Relaxed structures: amorphous Nb39La35Al26 oxide

A learned potential made each cell by melting and quenching, and DFT then relaxed it at 0 K.

A cell of the glass, with its volume free (Al9La12Nb13O64), relaxed in r2SCAN+rVV10:
98
Lattice="11.0761 0 0 0 11.0761 0 0 0 11.0761" pbc="T T T"
O 7.916 0.117 0.011
O 4.739 0.798 0.067
O 0.843 8.041 0.082
Al 6.183 10.962 0.112
Al 1.03 2.862 0.326
O 9.386 6.314 0.266
O 2.321 1.678 0.478
Al 2.841 8.5 0.641
O 10.781 1.799 0.658
O 6.591 7.603 0.719
Nb 0.522 0.164 1.051
O 1.186 4.337 1.218
O 2.084 9.958 1.24
O 2.877 6.85 1.311
O 10.055 10.247 1.465
O 4.383 9.007 1.57
O 7.383 5.103 1.657
La 4.668 5.046 1.784
O 6.335 10.581 1.839
Al 8.261 10.661 1.762
La 10.177 7.849 1.894
La 3.707 0.451 2.23
Nb 6.072 8.576 2.338
O 4.938 2.738 2.384
O 8.061 8.896 2.431
O 1.195 0.636 2.829
O 10.164 4.433 2.841
Al 1.021 4.768 2.922
O 7.684 2.616 3.273
O 2.886 5.029 3.292
O 0.646 6.553 3.297
O 5.321 7.048 3.262
Nb 8.437 4.773 3.358
O 8.551 0.235 3.48
La 2.96 7.535 3.711
O 8.847 6.522 3.931
Nb 5.851 2.693 3.982
O 10.533 8.922 4.05
O 6.444 4.642 4.103
O 3.135 10.022 4.09
O 6.05 9.4 4.208
O 5.051 0.924 4.406
O 1.189 3.736 4.413
Nb 8.643 1.604 4.815
O 10.508 1.843 4.919
La 8.316 9.276 4.945
La 0.939 10.832 4.873
Al 2.8 4.314 5.023
O 4.367 3.452 5.065
O 8.966 3.8 5.136
Nb 10.957 7.17 5.101
Al 10.762 3.661 5.366
Nb 4.657 10.169 5.425
O 1.443 8.051 5.577
O 10.977 5.464 5.746
O 3.254 5.901 5.694
La 5.626 6.15 5.732
O 6.993 2.252 5.817
O 4.327 8.373 5.846
O 8.701 0.207 6.177
O 3.088 0.041 6.442
O 9.846 7.946 6.454
O 7.746 6.139 6.723
O 2.357 3.366 6.754
O 5.677 10.875 6.871
La 4.651 2.022 6.95
O 10.631 3.317 7.189
O 7.517 8.782 7.205
O 0.736 0.908 7.386
La 8.182 4.051 7.545
O 5.709 4.389 7.48
La 2.827 7.388 7.498
Nb 8.716 7.268 7.93
Al 2.176 0.05 7.963
Nb 1.134 2.69 7.951
O 5.215 7.326 8.168
O 1.74 9.476 8.197
La 7.754 10.57 8.361
O 9.419 5.724 8.62
O 3.398 5.31 8.743
O 0.865 7.123 8.749
O 2.8 1.439 8.852
O 9.633 8.897 8.995
O 5.099 2.557 9.166
Nb 5.013 4.509 9.29
O 7.437 7.303 9.5
Nb 0.382 8.854 9.472
O 1.015 3.456 9.708
O 7.173 4.481 9.814
Nb 5.434 7.886 9.865
O 5.962 9.732 9.891
O 3.523 8.154 10.097
O 0.588 10.617 10.224
Al 3.728 2.004 10.374
La 1.784 5.77 10.505
O 5.313 5.971 10.626
O 3.853 3.801 10.847
Nb 7.659 5.932 10.98

A cell of the glass, with its volume free (Al9La12Nb13O64), relaxed in r2SCAN+rVV10:
98
Lattice="11.1919 0 0 0 11.1919 0 0 0 11.1919" pbc="T T T"
O 6.63 0.076 0.101
La 1.972 8.372 0.136
Al 3.027 0.282 0.223
O 6.094 4.82 0.197
La 9.585 3.353 0.43
Nb 5.558 6.752 0.374
O 0.635 2.417 0.566
La 5.719 2.525 0.613
La 1.744 4.63 0.666
O 9.725 0.628 0.776
Al 8.163 10.648 0.92
O 3.907 6.957 1.023
O 1.584 11.01 1.155
O 3.828 1.355 1.255
La 9.42 7.028 1.327
O 3.774 3.779 1.833
O 6.922 6.851 1.776
O 7.686 3.194 1.908
O 1.226 6.695 1.892
O 10.165 4.98 1.997
O 8.407 9.157 2.025
O 7.9 0.432 2.471
O 2.085 9.027 2.86
O 5.725 9.416 2.888
Al 1.749 10.796 2.911
Nb 3.464 2.375 3.013
O 5.613 1.805 3.157
O 1.613 2.82 3.253
Nb 6.909 8.126 3.284
Nb 7.489 2.049 3.359
O 9.928 2.81 3.379
O 10.643 8.14 3.438
O 0.287 0.279 3.602
Nb 1.089 7.382 3.614
O 3.113 0.39 3.7
O 8.518 6.045 3.793
Al 0.202 2 3.948
Nb 9.853 4.756 3.959
La 9.403 10.361 3.953
O 0.323 5.568 4.327
O 5.697 7.232 4.391
La 3.975 9.059 4.427
O 3.906 3.214 4.654
O 7.991 8.655 4.833
O 8.423 1.169 4.901
O 2.623 6.755 4.858
O 6.933 3.212 4.954
O 1.596 8.84 5.474
O 9.161 4.073 5.627
O 0.448 2.337 5.678
La 5.238 1.577 5.796
La 7.068 5.633 5.757
O 5.382 10.37 5.845
La 2.118 4.109 5.899
Al 8.252 2.514 6.116
O 10.197 9.52 6.084
O 9.099 6.647 6.746
Nb 2.334 7.277 6.774
Nb 8.734 8.456 6.833
Al 0.626 9.595 6.757
O 0.979 5.957 6.927
O 4.054 8.373 6.937
O 6.786 7.711 7.147
O 6.944 1.837 7.199
O 3.543 2.358 7.204
O 0.849 0.045 7.307
O 9.455 1.968 7.319
Nb 5.753 9.293 7.338
O 3.466 5.736 7.414
O 7.65 10.051 7.397
Nb 0.101 1.731 7.54
O 6.778 4.615 7.8
O 1.266 8.394 7.92
O 1.25 3.061 8.153
O 9.736 8.498 8.467
La 10.798 6.239 8.827
La 7.822 0.73 8.939
O 5.505 10.262 8.906
Nb 3.263 2.355 9.033
Al 3.612 5.695 9.163
O 10.545 1.385 9.458
O 4.879 1.77 9.623
Nb 7.01 4.825 9.595
O 5.268 6.17 9.596
O 3.341 4.057 9.867
O 2.234 1.05 10.017
O 2.264 6.505 9.958
Al 10.143 9.199 10.005
O 7.607 3.051 10.077
O 8.471 5.821 10.079
O 0.411 10.143 10.243
O 11.066 4.785 10.544
O 8.712 9.98 10.527
Al 5.533 10.018 10.665
O 10.77 7.77 10.835
O 6.112 8.396 10.907
Nb 0.148 0.722 11.056
O 3.83 9.993 11.073

A cell of the glass, with its volume free (Al8La12Nb14O65), relaxed in r2SCAN+rVV10:
99
Lattice="11.0919 0 0 0 11.0919 0 0 0 11.0919" pbc="T T T"
O 7.849 1.272 0.142
O 9.209 8.615 0.091
O 10.138 5.38 0.268
O 5.887 6.465 0.254
O 1.762 6.346 0.435
La 1.963 9.021 0.828
O 5.628 2.494 1.067
O 3.296 4.235 1.287
O 4.342 8.527 1.283
Al 9.677 9.234 1.638
O 5.667 10.972 1.556
La 5.724 4.782 1.798
O 8.009 5.861 1.812
O 9.387 11.039 1.825
Nb 9.666 4.858 1.936
La 3.506 1.696 2.114
Nb 2.077 5.662 2.07
O 1.101 1.246 2.16
O 9.185 3.127 2.221
O 0.192 9.481 2.432
O 6.666 8.064 2.536
La 7.436 1.438 2.646
O 0.5 4.801 2.66
Nb 5.278 9.371 2.673
O 1.946 7.441 2.839
O 9.257 8.147 2.968
Nb 11.036 0.297 3.12
O 3.848 5.825 3.098
O 3.485 10.526 3.113
O 5.524 2.833 3.545
Nb 7.882 6.962 3.628
O 9.403 5.666 3.878
O 6.763 10.492 3.899
O 6.516 5.453 4.002
O 2.553 2.839 4.11
O 9.997 1.365 4.248
O 4.72 8.509 4.266
Nb 3.436 7.046 4.514
O 0.948 10.699 4.619
La 0.078 8.12 4.677
Al 2.713 10.416 4.707
O 7.877 2.963 4.753
La 10.32 3.629 4.968
Nb 6.3 3.842 5.003
O 1.757 6.337 5.129
O 7.63 7.821 5.237
O 2.531 8.783 5.39
O 9.442 9.713 5.41
Nb 7.504 9.88 5.528
O 3.41 0.618 5.704
Nb 2.72 2.457 5.869
O 4.394 6.377 5.909
O 4.717 3.111 6.089
O 0.905 2.069 6.288
O 10.673 6.21 6.33
O 7.818 0.431 6.397
O 6.016 9.705 6.706
La 10.284 0.407 6.76
O 2.113 4.262 6.776
O 6.826 4.444 6.776
Al 1.345 5.885 6.827
O 9.674 3.102 7.123
La 5.601 0.92 7.426
La 4.009 8.563 7.371
O 0.058 9.506 7.714
Al 8.148 3.765 7.751
La 4.411 4.874 7.838
O 2.468 6.832 7.817
Al 9.96 6.236 7.933
O 3.316 2.226 8.096
O 3.76 10.613 8.331
O 7.207 2.527 8.59
O 8.733 5.182 8.569
O 0.414 5.679 8.612
La 0.725 3.285 8.74
O 5.41 7.028 8.728
O 9.36 7.715 8.668
O 1.104 0.801 8.797
O 9.312 10.933 9.144
Nb 2.828 0.832 9.349
Nb 10.459 9.139 9.373
O 2.596 4.876 9.582
Al 1.816 6.568 9.553
O 5.347 1.059 9.805
O 5.028 3.877 9.992
O 3.202 7.848 10.027
O 0.756 8.044 9.967
O 5.903 9.413 10.244
O 10.411 2.247 10.412
Nb 6.6 2.658 10.448
Nb 5.019 7.78 10.411
La 8.212 6.503 10.522
O 2.619 2.278 10.719
Al 3.413 3.818 10.669
Nb 9.664 0.678 10.794
O 0.007 10.411 10.942
Al 5.163 10.841 10.946
O 7.5 4.132 11.01
O 3.361 10.863 11.066

A cell of the glass, with its volume free (Al9La12Nb13O64), relaxed in r2SCAN+rVV10:
98
Lattice="10.9889 0 0 0 10.9889 0 0 0 10.9889" pbc="T T T"
O 7.394 2.969 0.083
Nb 6.47 4.796 0.117
O 8.52 8.047 0.072
La 1.08 9.421 0.096
Al 0.633 1.975 0.287
Nb 4.311 7.89 0.509
O 5.003 3.544 0.593
Al 6.891 1.277 0.727
O 1.999 5.009 0.679
O 4.94 0.627 0.771
O 6.036 6.613 0.937
O 8.747 1.037 1.071
Al 3.273 1.251 1.075
Al 7.175 8.245 1.195
O 2.529 7.788 1.472
O 7.237 10.067 1.594
O 2.268 10.922 1.634
O 0.499 2.229 2.024
O 10.449 9.874 1.986
La 9.046 3.119 2.271
O 6.881 4.463 2.26
O 6.601 1.729 2.442
Nb 8.886 10.704 2.433
O 3.68 2.169 2.542
Nb 5.273 3.303 2.591
O 4.723 8.275 2.61
O 4.316 4.901 2.85
O 7.674 7.788 2.877
La 1.915 4.129 2.959
Nb 2.853 7.797 3.429
La 5.3 10.776 3.388
La 1.055 0.472 3.586
O 9.575 1.046 3.631
O 10.609 4.475 3.573
La 6.015 6.293 3.745
O 1.693 6.43 3.941
O 7.547 10.313 4.103
O 2.296 9.354 4.19
Al 8.119 8.612 4.384
O 5.402 2.824 4.549
O 1.752 2.428 4.577
O 8.395 3.562 4.616
O 9.726 9.094 4.79
O 3.944 7.051 4.897
O 3.637 0.674 5.118
O 3.219 4.405 5.098
Nb 9.909 4.35 5.28
O 7.126 7.6 5.508
O 5.216 9.642 5.533
Nb 3.411 2.493 5.616
O 9.295 6.213 5.688
La 8.808 0.629 5.911
O 6.561 4.985 6.046
Nb 2.538 5.973 6.034
Al 6.276 3.219 6.092
O 10.454 2.808 6.243
O 0.861 4.943 6.34
O 1.74 7.661 6.552
O 0.331 10.762 6.565
La 10.482 8.262 6.741
La 2.924 9.801 6.665
O 7.424 2.18 6.895
Nb 6.093 8.741 6.866
O 4.783 2.958 7.014
Nb 7.872 6.003 7.019
O 7.904 9.499 7.001
O 2.33 2.482 7.187
Al 0.796 3.352 7.386
O 3.587 5.571 7.538
O 8.771 4.534 7.623
O 4.331 8.131 7.592
O 6.412 6.982 7.956
O 9.213 0.545 8.277
O 8.945 7.146 8.358
O 5.862 9.914 8.429
Nb 0.266 0.253 8.455
Al 4.73 6.558 8.495
O 0.14 2.198 8.618
O 1.959 10.474 8.7
O 1.426 4.411 8.839
La 8.606 2.614 9.009
O 10.57 9.404 8.979
O 4.166 1.012 9.078
La 3.725 3.342 9.123
O 5.605 5.001 9.43
La 8.202 9.739 9.368
Nb 5.015 10.699 9.94
O 6.852 0.563 10.107
O 3.91 6.799 10.08
Al 9.106 6.751 10.076
O 10.839 6.606 10.407
Nb 0.702 4.938 10.459
O 8.235 5.292 10.503
O 0.114 0.473 10.556
O 3.571 9.473 10.619
O 2.359 2.222 10.92
O 10.567 3.477 10.928
O 5.906 8.867 10.951

A cell of the glass, with its volume free (Al9La12Nb13O64), relaxed in r2SCAN+rVV10:
98
Lattice="11.1479 0 0 0 11.1479 0 0 0 11.1479" pbc="T T T"
O 5.494 4.5 0.207
O 3.83 7.025 0.186
Nb 10.103 8.495 0.199
O 5.536 1.46 0.337
O 2.313 4.463 0.452
O 9.551 6.797 0.621
O 0.233 2.023 0.729
O 10.741 4.494 0.889
O 7.76 11.011 0.895
O 1.02 7.654 0.974
Nb 5.472 5.999 1.15
Nb 2.417 6.422 1.215
O 3.198 9.923 1.356
Nb 7.023 1.529 1.521
O 7.902 3.163 1.52
O 10.473 9.884 1.538
La 3.734 0.937 1.858
Nb 0.989 3.792 1.932
O 8.051 8.684 1.974
O 5.443 8.342 2.101
La 8.969 5.034 2.349
Al 8.828 10.242 2.261
O 3.961 5.63 2.363
O 6.877 6.091 2.516
O 1.921 2.271 2.625
Al 3.946 9.064 2.696
O 1.514 5.418 2.792
O 8.612 0.801 2.929
O 5.848 1.259 2.915
O 2.806 7.705 2.864
Al 6.891 7.821 2.957
La 11.139 0.914 3.252
O 10.753 3.537 3.395
La 0.568 8.279 3.743
O 4.14 10.443 3.736
O 9.624 9.802 3.911
Al 3.251 6.201 4.031
O 9.995 6.797 4.411
O 4.908 6.925 4.471
O 1.21 10.533 4.537
Al 8.227 1.134 4.635
O 7.319 8.057 4.639
O 3.627 4.664 4.944
O 6.968 2.281 4.977
O 8.658 4.592 5.05
O 9.823 1.711 5.061
Al 10.072 3.455 5.062
O 2 6.99 5.126
Al 8.412 9.382 5.087
La 5.239 0.46 5.421
O 7.582 10.858 5.414
O 1.429 1.828 5.844
Al 7.384 3.653 5.915
Nb 9.191 6.706 6.11
Nb 5.699 7.292 6.066
O 5.249 9.075 6.224
Nb 1.535 11.014 6.384
O 10.942 3.919 6.466
O 9.178 8.616 6.473
O 4.18 2.357 6.738
Nb 4.09 4.184 6.652
O 6.033 4.405 6.678
O 7.401 6.527 6.836
O 3.265 10.788 6.842
O 8.493 2.933 7.088
O 4.413 6.409 7.115
O 0.681 9.48 7.054
O 2.194 4.41 7.246
Nb 0.994 2.889 7.394
O 10.419 6.384 7.402
La 1.818 7.063 7.384
O 5.642 0.12 7.802
O 0.697 0.881 7.983
Nb 4.793 9.574 8.187
La 9.903 10.109 8.422
O 3.111 8.667 8.478
O 6.074 8.366 8.706
Nb 8.559 2.721 8.895
O 4.243 4.265 8.904
O 10.804 3.019 9.062
La 6.341 5.401 9.122
La 4.654 1.689 9.245
O 2.093 2.791 9.231
O 6.731 2.784 9.214
O 9.035 0.968 9.274
O 8.554 4.619 9.492
O 1.735 5.856 9.485
Al 2.682 4.417 9.733
O 11.095 8.168 9.771
La 10.587 5.55 9.88
O 4.554 10.311 9.96
Nb 0.752 1.44 10.202
O 0.218 10.782 10.217
O 8.726 9.151 10.27
La 2.255 9.483 10.506
O 2.49 0.856 10.732
O 6.526 6.897 10.989
La 6.468 9.235 11.077

A cell of the glass, with its volume free (Al9La12Nb13O64), relaxed in r2SCAN+rVV10:
98
Lattice="11.0905 0 0 0 11.0905 0 0 0 11.0905" pbc="T T T"
O 6.513 7.704 0.19
La 10.876 0.593 0.43
O 9.62 2.784 0.639
O 5.581 10.203 0.616
O 1.445 2.311 0.71
O 2.925 4.48 0.943
Al 0.092 7.393 1.122
O 4.267 1.534 1.211
O 6.944 3.551 1.313
La 7.544 5.775 1.262
O 1.606 6.618 1.368
O 4.047 8.16 1.501
O 5.121 5.579 1.554
O 1.865 10.927 1.605
Al 2.609 1.43 1.713
Nb 5.988 8.785 1.737
Nb 3.427 6.295 1.845
Al 8.419 2.759 1.939
O 10.023 6.283 1.851
La 0.288 4.17 1.998
O 7.989 8.278 2.008
O 7.403 1.329 2.225
O 10.87 8.636 2.335
O 9.84 0.375 2.699
La 4.847 3.406 2.667
O 6.54 10.068 3.094
O 2.538 2.315 3.223
O 9.272 3.585 3.202
Nb 9.299 7.728 3.218
Nb 8.089 0.026 3.43
O 5.735 7.53 3.382
O 3.16 5.631 3.593
O 8.236 6.231 3.651
La 0.741 10.469 3.782
O 0.461 4.847 4.196
O 8.942 9.409 4.183
O 5.794 4.812 4.465
O 3.152 10.875 4.47
O 1.88 8.516 4.651
O 4.744 2.428 4.836
Al 2.006 5.166 4.923
Nb 5.789 6.631 5.006
O 7.842 0.731 5.116
O 10.234 7.282 5.147
Nb 2.814 1.938 5.195
La 9.407 4.817 5.207
O 1.012 1.236 5.291
O 2.548 3.699 5.71
O 4.303 7.644 5.728
Nb 3.575 9.491 5.651
Al 5.541 3.645 5.928
O 7.229 7.236 5.92
O 7.326 3.319 6.001
Nb 0.692 7.946 6.045
O 11.045 9.693 6.065
O 1.831 6.337 6.218
O 5.13 10.153 6.447
La 8.49 9.162 6.482
Nb 8.345 1.888 6.721
O 3.081 1.114 6.941
O 9.837 2.934 6.868
O 5.259 5.198 6.927
O 9.39 0.246 7.077
O 2.44 9.277 7.103
O 5.063 2.816 7.502
La 0.79 0.49 7.592
O 9.688 5.7 7.863
O 0.339 7.738 8.02
La 3.374 6.917 8.064
Al 5.44 10.241 8.163
O 7.171 10.357 8.224
Al 3.887 1.815 8.431
O 7.82 1.783 8.531
O 7.741 7.595 8.672
Nb 5.379 4.35 8.827
O 9.615 9.34 8.818
O 3.142 4.799 9.031
O 5.024 8.744 8.952
Nb 9.497 7.047 9.097
Nb 8.793 11.025 9.084
O 4.634 0.353 9.158
O 2.243 2.116 9.159
O 10.304 1.214 9.326
La 9.497 3.656 9.407
O 7.069 4.097 9.425
O 5.287 6.172 9.436
Al 0.858 8.628 9.475
Al 6.226 7.63 9.565
O 1.122 10.332 9.775
O 4.587 2.938 9.935
O 2.443 8.01 9.891
Nb 2.295 3.69 10.303
O 0.603 4.371 10.266
O 9.033 5.858 10.428
O 10.807 7.835 10.572
O 8.38 0.06 10.868
La 3.33 9.883 10.86
La 6.179 1.424 11.022
